Relaxed surfaces of Ba4Ta2O9 (P-6)

Miller indices refer to the conventional cell with roughly a = 10.3 Å, c = 8.5 Å. A slab's termination, or an adsorbate's site, needn't be the most stable one. Unless it was free, the lattice is the bulk crystal's, which may come from another functional.

A (10-11) slab (24 Ba, 54 O and 12 Ta atoms), relaxed in r2SCAN with the first 35 atoms held:
90
Lattice="10.3649 0 0 5.1825 12.3035 0 0 0 29.43" pbc="T T F"
Ba 3.353 1.51 12.445
O 11.218 7.677 12.43
O 9.34 11.225 12.351
Ta 10.365 9.672 12.645
O 8.834 1.207 12.729
O 12.032 10.413 13.113
Ba 6.964 10.12 13.173
O 4.576 4.033 13.303
O 0.982 0.512 13.38
O 9.18 3.877 13.457
Ba 8.741 6.516 13.518
Ta 10.365 2.428 13.667
Ba 6.854 2.731 14.034
O 1.633 3.312 13.987
O 4.124 8.675 14.039
O 9.722 9.118 14.326
Ba 14.015 11.513 14.601
O 6.847 7.908 14.757
O 4.158 1.436 15.034
Ba 12.095 8.009 15.152
O 9.917 1.814 15.391
Ta 5.182 8.285 15.54
Ba 3.484 4.167 15.721
O 5.899 10.333 15.707
O 6.85 0.624 15.795
O 4.576 6.571 16.011
Ba 1.781 0.545 16.083
O 9.18 6.407 16.156
Ta 5.182 1.043 16.564
O 5.889 3.099 16.722
O 11.998 5.842 16.686
O 13.994 9.276 16.698
Ba 8.544 9.201 16.768
O 9.722 11.633 17.009
Ba 6.854 5.758 17.262
O 4.093 2.766 7.869
O 6.859 1.904 8.899
Ba 2.03 2.046 9.036
O 9.149 8.142 8.961
Ta 5.216 2.616 9.311
O 5.986 4.46 9.702
Ba 8.805 10.752 9.703
O 11.962 7.074 9.789
O 4.396 0.917 9.9
Ba 7.117 6.778 9.932
O 9.32 0.723 9.986
Ta 10.318 7.667 10.34
Ba 8.441 3.328 10.635
O 3.653 3.518 10.629
O 10.98 9.639 10.646
O 6.848 12.227 10.594
Ba 6.884 0.081 10.824
O 9.531 5.955 10.765
Ta 10.375 0.332 11.436
O 4.262 6.248 11.41
Ba 13.547 8.649 11.43
O 10.947 2.409 11.582
O 6.063 2.542 11.582
Ta 5.169 4.61 11.619
Ba 12.108 5.05 11.609
O 8.723 8.599 11.688
O 4.684 10.867 11.935
O 6.879 5.314 12.11
Ba 8.469 2.101 17.452
Ta 10.35 6.1 17.564
O 6.061 8.354 17.577
O 14.51 11.917 17.645
O 3.567 2.018 17.728
O 10.912 8.1 17.796
Ta 5.175 10.34 17.772
O 9.936 4.31 18.207
Ba 12.147 10.726 18.308
O 6.855 11.047 18.369
O 4.313 4.723 18.516
Ba 3.341 7.341 18.53
O 5.994 1.156 18.563
O 8.719 6.903 18.809
Ta 5.292 3.075 18.856
Ba 2.106 3.813 19.215
O 6.92 3.866 19.386
O 4.578 9.629 19.391
O 9.371 9.701 19.508
Ba 8.913 12.297 19.489
O 11.243 6.214 19.58
Ta 10.417 8.107 19.893
Ba 7.081 8.747 20.047
O 4.22 2.584 20.309
O 12.009 8.93 20.274
Ba 8.936 5.122 20.56
O 9.36 7.537 21.351

A (11-22) slab (48 Ba, 108 O and 24 Ta atoms), relaxed in r2SCAN with the first 72 atoms held:
180
Lattice="13.3504 0 0 0 17.9526 0 0 0 28.79" pbc="T T F"
O 4.644 1.554 12.073
O 11.28 4.564 12.082
O 11.16 16.587 12.187
Ta 4.346 5.984 12.726
Ta 11.02 8.976 12.724
Ta 4.344 11.968 12.723
Ba 0.072 17.91 12.734
Ba 6.717 3.163 12.758
Ba 13.297 6.12 12.835
Ba 6.723 14.794 12.753
O 6.492 6.234 12.94
Ba 6.493 8.971 12.939
O 13.189 9.061 12.922
Ba 13.24 11.876 12.882
O 6.51 12.038 12.926
O 2.55 5.558 13.104
O 9.191 8.756 13.117
O 2.529 11.708 13.129
Ba 9.286 6.014 13.241
Ba 9.201 0.034 13.31
Ba 9.241 11.905 13.278
Ba 2.703 2.929 13.447
Ba 2.749 14.99 13.41
O 9.517 2.731 13.514
Ba 2.663 9.01 13.479
O 9.545 14.535 13.498
O 2.85 17.732 13.529
O 4.877 4.534 14.252
O 11.43 7.584 14.351
O 11.316 10.285 14.443
O 4.747 10.588 14.357
O 4.654 13.279 14.433
O 4.541 7.185 14.524
O 0.714 13.759 14.594
O 0.619 1.681 14.679
O 7.258 16.619 14.687
O 6.961 1.554 14.928
O 0.269 4.564 14.964
O 7.709 4.783 14.989
Ta 6.261 5.984 15.085
O 0.917 7.642 15.099
Ta 12.937 8.976 15.087
O 7.607 10.657 15.064
Ta 6.263 11.968 15.088
O 0.141 16.587 15.059
O 0.62 10.531 15.339
O 7.256 13.54 15.349
O 7.137 7.611 15.454
Ta 6.996 0 15.991
Ta 0.32 2.992 15.99
Ba 2.7 5.818 16.019
Ba 9.398 8.933 16
Ba 2.693 12.139 16.024
Ta 0.322 14.96 15.992
Ba 9.216 2.9 16.148
Ba 9.274 15.096 16.101
O 9.166 0.084 16.189
O 2.486 3.061 16.192
O 2.468 15.21 16.207
Ba 2.47 17.948 16.206
O 11.856 2.731 16.395
O 11.877 14.535 16.37
O 5.167 17.732 16.384
Ba 5.217 2.929 16.544
Ba 5.263 14.99 16.507
Ba 5.178 9.01 16.576
Ba 11.99 0.034 16.746
Ba 12.076 6.014 16.677
Ba 12.03 11.905 16.714
O 5.522 5.558 16.765
O 12.177 8.756 16.795
O 5.493 11.708 16.78
O 8.454 1.471 8.403
O 1.793 16.285 8.445
O 1.754 1.454 8.476
O 8.364 4.588 8.506
O 8.394 13.299 8.469
O 8.31 16.424 8.482
O 3.02 6.607 8.656
O 13.17 6.458 8.79
O 9.908 9.444 8.822
O 0.005 12.35 8.804
O 3.229 12.389 8.829
O 6.662 9.232 8.938
Ta 8.363 2.965 9.456
Ba 10.467 12.129 9.49
Ta 8.321 14.868 9.476
Ta 1.738 17.826 9.463
Ba 10.449 5.783 9.558
Ta 1.487 6.15 9.58
Ba 3.784 8.964 9.595
Ba 3.832 15.023 9.622
Ba 10.314 17.872 9.565
Ba 3.743 2.787 9.711
O 10.471 3.074 9.745
Ta 8.336 9.096 9.748
Ta 1.621 12.108 9.695
Ba 13.129 15.045 9.713
O 10.44 15.077 9.736
Ba 13.159 2.575 9.774
Ba 6.503 5.759 9.828
Ba 12.757 8.977 9.768
Ba 6.376 12.074 9.842
O 3.846 17.945 9.776
Ba 6.68 17.922 9.79
O 6.506 2.919 9.906
O 6.473 14.781 9.939
O 13.208 17.801 9.874
O 1.518 4.431 10.321
O 1.555 10.365 10.363
O 8.378 7.385 10.507
O 1.391 7.432 10.903
O 8.18 10.473 10.98
O 1.46 13.43 10.996
O 8.761 1.58 11.173
O 8.81 13.57 11.153
O 2.094 16.571 11.212
O 1.995 1.3 11.28
O 8.657 4.279 11.271
O 8.581 16.221 11.304
O 4.654 4.7 11.425
O 11.28 7.596 11.493
O 4.622 10.585 11.498
O 11.141 10.492 11.635
O 4.377 13.512 11.715
O 11.643 13.64 11.75
Ta 10.288 2.974 11.791
O 4.317 7.609 11.778
Ta 10.27 14.952 11.782
Ta 3.642 17.917 11.812
O 11.638 1.666 11.867
O 4.878 16.514 12.009
O 0.863 13.548 17.597
O 0.695 1.598 17.694
O 0.675 4.328 17.742
O 7.37 16.5 17.698
O 7.293 1.274 17.782
O 9.936 4.979 17.765
O 3.208 7.928 17.934
O 0.568 16.258 17.861
O 9.847 11.038 17.954
Ta 8.873 -0.001 18.372
Ta 2.205 3.087 18.377
O 3.661 13.686 18.402
Ta 2.243 14.929 18.37
O 3.462 1.624 18.547
O 10.1 16.494 18.513
O 10.008 1.467 18.739
O 3.307 4.56 18.731
O 3.261 16.518 18.764
Ba 5.395 17.92 19.035
Ba 12.084 3.199 19.149
Ba 5.438 6.172 19.186
Ba 5.386 11.769 19.243
Ba 12.154 14.728 19.173
O 5.355 9.024 19.348
Ta 9.788 5.727 19.441
O 11.812 6.154 19.408
O 9.453 7.626 19.431
Ba 11.869 8.841 19.398
O 11.975 11.969 19.381
Ta 3.204 8.748 19.608
Ba 1.459 0.116 19.654
Ta 9.929 11.783 19.66
O 7.892 5.24 19.783
O 1.27 8.68 19.848
O 3.207 10.681 19.858
O 7.965 11.877 19.939
Ba 8.126 15.066 19.917
O 1.31 2.855 20.034
Ba 1.294 6.027 19.961
Ba 1.145 11.987 19.962
O 10.004 13.717 20.017
O 1.399 14.651 20.046
O 8.008 17.782 20.069
Ba 8.309 2.816 20.307
Ba 7.849 9.198 20.446
O 10.229 4.245 20.626
O 3.508 7.282 20.735
O 10.123 10.346 20.831

A (11-20) slab (24 Ba, 54 O and 12 Ta atoms), relaxed in r2SCAN with the first 39 atoms held:
90
Lattice="8.4144 0 0 0 17.9526 0 0 0 24.6229" pbc="T T F"
O 0 13.51 10.309
O 0 1.612 10.476
O 4.207 7.584 10.466
O 0 4.303 10.596
O 4.207 10.285 10.612
O 0 16.162 10.741
O 2.351 2.731 11.424
O 6.063 2.731 11.424
Ba 1.995 6.014 11.43
Ba 6.42 6.014 11.43
O 1.838 8.756 11.427
O 6.576 8.756 11.427
O 2.358 14.535 11.392
O 6.057 14.535 11.392
Ba 1.995 0.034 11.54
Ba 6.42 0.034 11.54
Ba 1.995 11.905 11.489
Ba 6.42 11.905 11.489
Ba 0 3.163 13.121
Ba 4.207 8.933 13.082
Ba 0 14.794 13.113
Ba 4.207 15.096 13.243
Ba 4.207 2.9 13.317
O 4.207 0.084 13.382
O 0 6.234 13.411
Ba 0 8.971 13.409
O 0 12.038 13.388
O 2.358 4.783 13.757
O 6.057 4.783 13.757
O 2.351 10.657 13.884
O 6.063 10.657 13.884
O 1.838 16.619 13.917
O 6.576 16.619 13.917
O 1.838 1.554 14.299
O 6.576 1.554 14.299
O 2.351 13.54 14.335
O 6.063 13.54 14.335
O 2.358 7.611 14.494
O 6.057 7.611 14.494
Ba 0 12.228 8.113
Ba 4.207 17.897 8.103
Ba 0 5.701 8.21
Ba 4.207 6.226 8.228
O 0 3.048 8.335
O 4.207 9.028 8.333
Ba 4.207 11.755 8.31
O 0 15.171 8.344
Ba 0 17.901 8.423
O 2.312 13.522 8.693
O 6.102 13.522 8.693
O 2.327 1.465 8.833
O 6.087 1.465 8.833
O 1.857 7.464 8.861
O 6.558 7.464 8.861
O 2.364 4.535 9.081
O 6.05 4.535 9.081
O 1.826 10.539 9.091
O 6.588 10.539 9.091
O 2.399 16.545 9.252
O 6.016 16.545 9.252
Ta 1.546 2.943 9.707
Ta 6.869 2.943 9.707
Ta 2.649 8.95 9.715
Ta 5.765 8.95 9.715
Ta 1.542 14.909 9.711
Ta 6.872 14.909 9.711
Ta 2.702 -0.001 14.967
Ta 5.712 -0.001 14.967
Ta 1.511 5.974 14.975
Ta 6.903 5.974 14.975
Ta 1.513 11.97 14.973
Ta 6.902 11.97 14.973
O 0 4.455 15.451
O 0 10.519 15.595
O 4.207 16.481 15.56
O 4.207 1.372 15.738
O 0 13.342 15.741
O 0 7.235 15.88
Ba 2.042 15.052 16.392
Ba 6.372 15.052 16.392
Ba 2.058 2.98 16.454
Ba 6.356 2.98 16.454
O 2.357 5.458 16.545
O 6.057 5.458 16.545
Ba 1.946 9.061 16.509
Ba 6.469 9.061 16.509
O 2.33 11.626 16.595
O 6.084 11.626 16.595
O 1.863 17.655 16.589
O 6.551 17.655 16.589

A (0001) slab (24 Ba, 54 O and 12 Ta atoms), relaxed in r2SCAN with the first 57 atoms held:
90
Lattice="10.3649 0 0 -5.1825 8.9763 0 0 0 33.1479" pbc="T T F"
O 1.667 0.22 12.096
O 9.34 1.334 12.096
O 4.54 7.422 12.096
Ba 1.671 2.963 12.252
Ba -3.452 6.048 12.252
Ba 1.781 8.942 12.252
O 4.735 1.365 12.615
O 6.815 3.418 12.615
O 3.997 4.193 12.615
O -0.606 4.412 12.609
O 1.664 6.245 12.609
O -1.058 7.295 12.609
Ta 0 0 12.943
Ba 3.323 0.043 14.465
O 0.707 1.393 14.465
Ba 8.666 2.856 14.465
Ba 3.558 6.077 14.465
O -4.33 7.668 14.465
O 3.623 8.892 14.465
Ta 0 0 15.986
O 4.735 1.365 16.314
O 6.815 3.418 16.314
O 3.997 4.193 16.314
O -0.606 4.412 16.321
O 1.664 6.245 16.321
O -1.058 7.295 16.321
Ba 1.671 2.963 16.677
Ba -3.452 6.048 16.677
Ba 1.781 8.942 16.677
O 1.667 0.22 16.834
O 9.34 1.334 16.834
O 4.54 7.422 16.834
Ta 0 5.984 17.149
Ta 5.182 2.992 17.152
Ba 3.65 0.005 18.672
O 6.164 1.791 18.672
O 3.651 2.743 18.672
Ba 8.536 3.158 18.672
O 5.732 4.443 18.672
O 0.837 4.673 18.672
Ba 3.362 5.813 18.672
O -1.554 5.915 18.672
O 0.717 7.364 18.672
Ta 5.182 2.992 20.192
Ta 0 5.984 20.195
O 1.667 0.22 20.51
O 9.34 1.334 20.51
O 4.54 7.422 20.51
Ba 1.671 2.963 20.667
Ba -3.452 6.048 20.667
Ba 1.781 8.942 20.667
O 4.735 1.365 21.03
O 6.815 3.418 21.03
O 3.997 4.193 21.03
O -0.606 4.412 21.023
O 1.664 6.245 21.023
O -1.058 7.295 21.023
O 4.277 1.565 7.946
O 6.871 2.922 7.946
Ba 2.01 3.523 7.853
O 4.399 4.489 7.946
Ba -3.137 5.474 7.853
Ba 1.126 8.956 7.853
O -0.663 4.432 7.958
O 1.676 6.186 7.958
O -1.013 7.335 7.958
Ta 5.182 2.992 8.795
Ta 0 5.984 8.807
O 6.054 1.704 10.265
O 3.631 2.882 10.265
O 5.863 4.391 10.265
O 0.888 4.693 10.267
O -1.562 5.861 10.267
O 0.674 7.398 10.267
Ba 3.65 0.026 10.352
Ba 8.517 3.148 10.352
Ba 3.38 5.802 10.352
Ta 5.182 2.992 11.8
Ta 0 5.984 11.804
Ta 0 0 21.37
O 0.714 1.384 22.751
O -4.341 7.666 22.751
O 3.627 8.903 22.751
Ba 3.103 0.044 22.934
Ba 8.775 2.665 22.934
Ba 3.67 6.267 22.934
Ta 0 0 24.424
O 1.738 0.059 25.058
O 9.445 1.476 25.058
O 4.364 7.442 25.058

A (0001) slab (48 Ba, 108 O and 24 Ta atoms), relaxed in r2SCAN with the first 108 atoms held:
180
Lattice="10.3649 0 0 0 17.9526 0 0 0 32.6287" pbc="T T F"
Ba 3.65 0.005 12.107
O 6.164 1.791 12.107
O 3.651 2.743 12.107
Ba 8.536 3.158 12.107
O 5.732 4.443 12.107
O 0.837 4.673 12.107
Ba 3.362 5.813 12.107
O 8.811 5.915 12.107
O 0.717 7.364 12.107
Ba 8.832 8.981 12.107
O 0.982 10.767 12.107
O 8.834 11.719 12.107
Ba 3.353 12.135 12.107
O 0.55 13.419 12.107
O 6.019 13.65 12.107
Ba 8.544 14.79 12.107
O 3.629 14.891 12.107
O 5.899 16.341 12.107
Ta 5.182 2.992 13.627
Ta 0 5.984 13.63
Ta 0 11.968 13.627
Ta 5.182 14.96 13.63
O 1.667 0.22 13.946
O 9.34 1.334 13.946
O 4.54 7.422 13.946
O 6.85 9.197 13.946
O 4.158 10.31 13.946
O 9.722 16.398 13.946
Ba 1.671 2.963 14.102
Ba 6.913 6.048 14.102
Ba 1.781 8.942 14.102
Ba 6.854 11.939 14.102
Ba 1.73 15.024 14.102
Ba 6.964 17.919 14.102
O 4.735 1.365 14.465
O 6.815 3.418 14.465
O 3.997 4.193 14.465
O 9.758 4.412 14.459
O 1.664 6.245 14.459
O 9.307 7.295 14.459
O 9.917 10.342 14.465
O 1.633 12.394 14.465
O 9.18 13.169 14.465
O 4.576 13.389 14.459
O 6.847 15.221 14.459
O 4.124 16.272 14.459
Ta 0 0 14.793
Ta 5.182 8.976 14.793
Ba 3.323 0.043 16.314
O 0.707 1.393 16.314
Ba 8.666 2.856 16.314
Ba 3.558 6.077 16.314
O 6.035 7.668 16.314
O 3.623 8.892 16.314
Ba 8.506 9.019 16.314
O 5.889 10.369 16.314
Ba 3.484 11.833 16.314
Ba 8.741 15.053 16.314
O 0.853 16.644 16.314
O 8.805 17.868 16.314
Ta 0 0 17.836
Ta 5.182 8.976 17.836
O 4.735 1.365 18.164
O 6.815 3.418 18.164
O 3.997 4.193 18.164
O 9.758 4.412 18.17
O 1.664 6.245 18.17
O 9.307 7.295 18.17
O 9.917 10.342 18.164
O 1.633 12.394 18.164
O 9.18 13.169 18.164
O 4.576 13.389 18.17
O 6.847 15.221 18.17
O 4.124 16.272 18.17
Ba 1.671 2.963 18.527
Ba 6.913 6.048 18.527
Ba 1.781 8.942 18.527
Ba 6.854 11.939 18.527
Ba 1.73 15.024 18.527
Ba 6.964 17.919 18.527
O 1.667 0.22 18.683
O 9.34 1.334 18.683
O 4.54 7.422 18.683
O 6.85 9.197 18.683
O 4.158 10.31 18.683
O 9.722 16.398 18.683
Ta 5.182 2.992 19.002
Ta 0 5.984 18.999
Ta 0 11.968 19.002
Ta 5.182 14.96 18.999
Ba 3.65 0.005 20.522
O 6.164 1.791 20.522
O 3.651 2.743 20.522
Ba 8.536 3.158 20.522
O 5.732 4.443 20.522
O 0.837 4.673 20.522
Ba 3.362 5.813 20.522
O 8.811 5.915 20.522
O 0.717 7.364 20.522
Ba 8.832 8.981 20.522
O 0.982 10.767 20.522
O 8.834 11.719 20.522
Ba 3.353 12.135 20.522
O 0.55 13.419 20.522
O 6.019 13.65 20.522
Ba 8.544 14.79 20.522
O 3.629 14.891 20.522
O 5.899 16.341 20.522
Ba 8.794 15.258 7.795
Ba 8.744 8.895 8.019
O 6.155 10.748 7.971
Ba 3.582 12.05 8.057
O 6.423 7.801 8.239
O 0.457 16.187 8.395
O 8.581 17.517 8.469
Ta 5.541 9.29 8.929
O 3.683 9.547 8.871
Ba 1.958 3.159 9.522
O 1.105 0.912 9.645
O 4.266 1.647 9.724
O 9.662 4.491 9.691
Ba 7.055 5.53 9.707
O 9.427 7.407 9.736
O 9.706 10.433 9.721
O 1.739 12.058 9.728
O 9.456 13.291 9.661
O 6.895 14.991 9.732
Ba 6.62 0.261 9.765
O 6.799 3.094 9.755
O 4.314 4.552 9.842
O 1.674 6.237 9.825
O 4.546 13.344 9.784
O 4.249 16.304 9.762
Ta 10.049 17.687 9.778
Ba 1.836 15.016 9.941
Ba 1.53 8.846 10.11
Ba 7.072 12.248 10.075
Ta 5.12 3.032 10.62
Ta 0.018 5.897 10.627
O 6.274 9.633 10.568
Ta 0.056 12.017 10.626
Ta 5.233 15.03 10.63
O 8.862 0.683 10.894
O 0.076 16.333 11.045
O 5.258 7.357 21.583
O 3.679 9.659 21.735
Ta 5.239 3.04 22.003
Ta 0.05 6.054 21.999
Ta 10.302 12.009 22.009
Ta 5.201 14.874 22.002
O 1.091 0.657 22.061
Ba 6.713 17.822 22.519
Ba 1.889 3.271 22.554
Ba 7.018 6.039 22.688
O 9.729 4.367 22.844
O 9.497 13.528 22.787
O 6.856 15.214 22.804
O 4.523 1.457 22.908
O 6.922 3.082 22.901
O 1.712 6.015 22.897
O 9.432 7.328 22.867
Ta 4.866 8.71 22.851
Ba 1.438 9.238 22.864
O 9.449 10.623 22.904
O 1.616 12.07 22.874
O 4.479 13.468 22.937
Ba 1.872 14.506 22.922
O 4.244 16.383 22.893
O 4.274 4.315 22.967
O 6.287 9.888 22.984
Ba 7.14 12.135 23.107
Ta 0.359 0.314 23.7
O 8.866 0.571 23.757
O 5.639 7.211 24.233
O 3.399 8.541 24.16
O 1.24 16.777 24.39
Ba 8.764 3.074 24.572
Ba 3.561 17.871 24.61
O 0.972 1.772 24.658
Ba 3.611 6.282 24.834
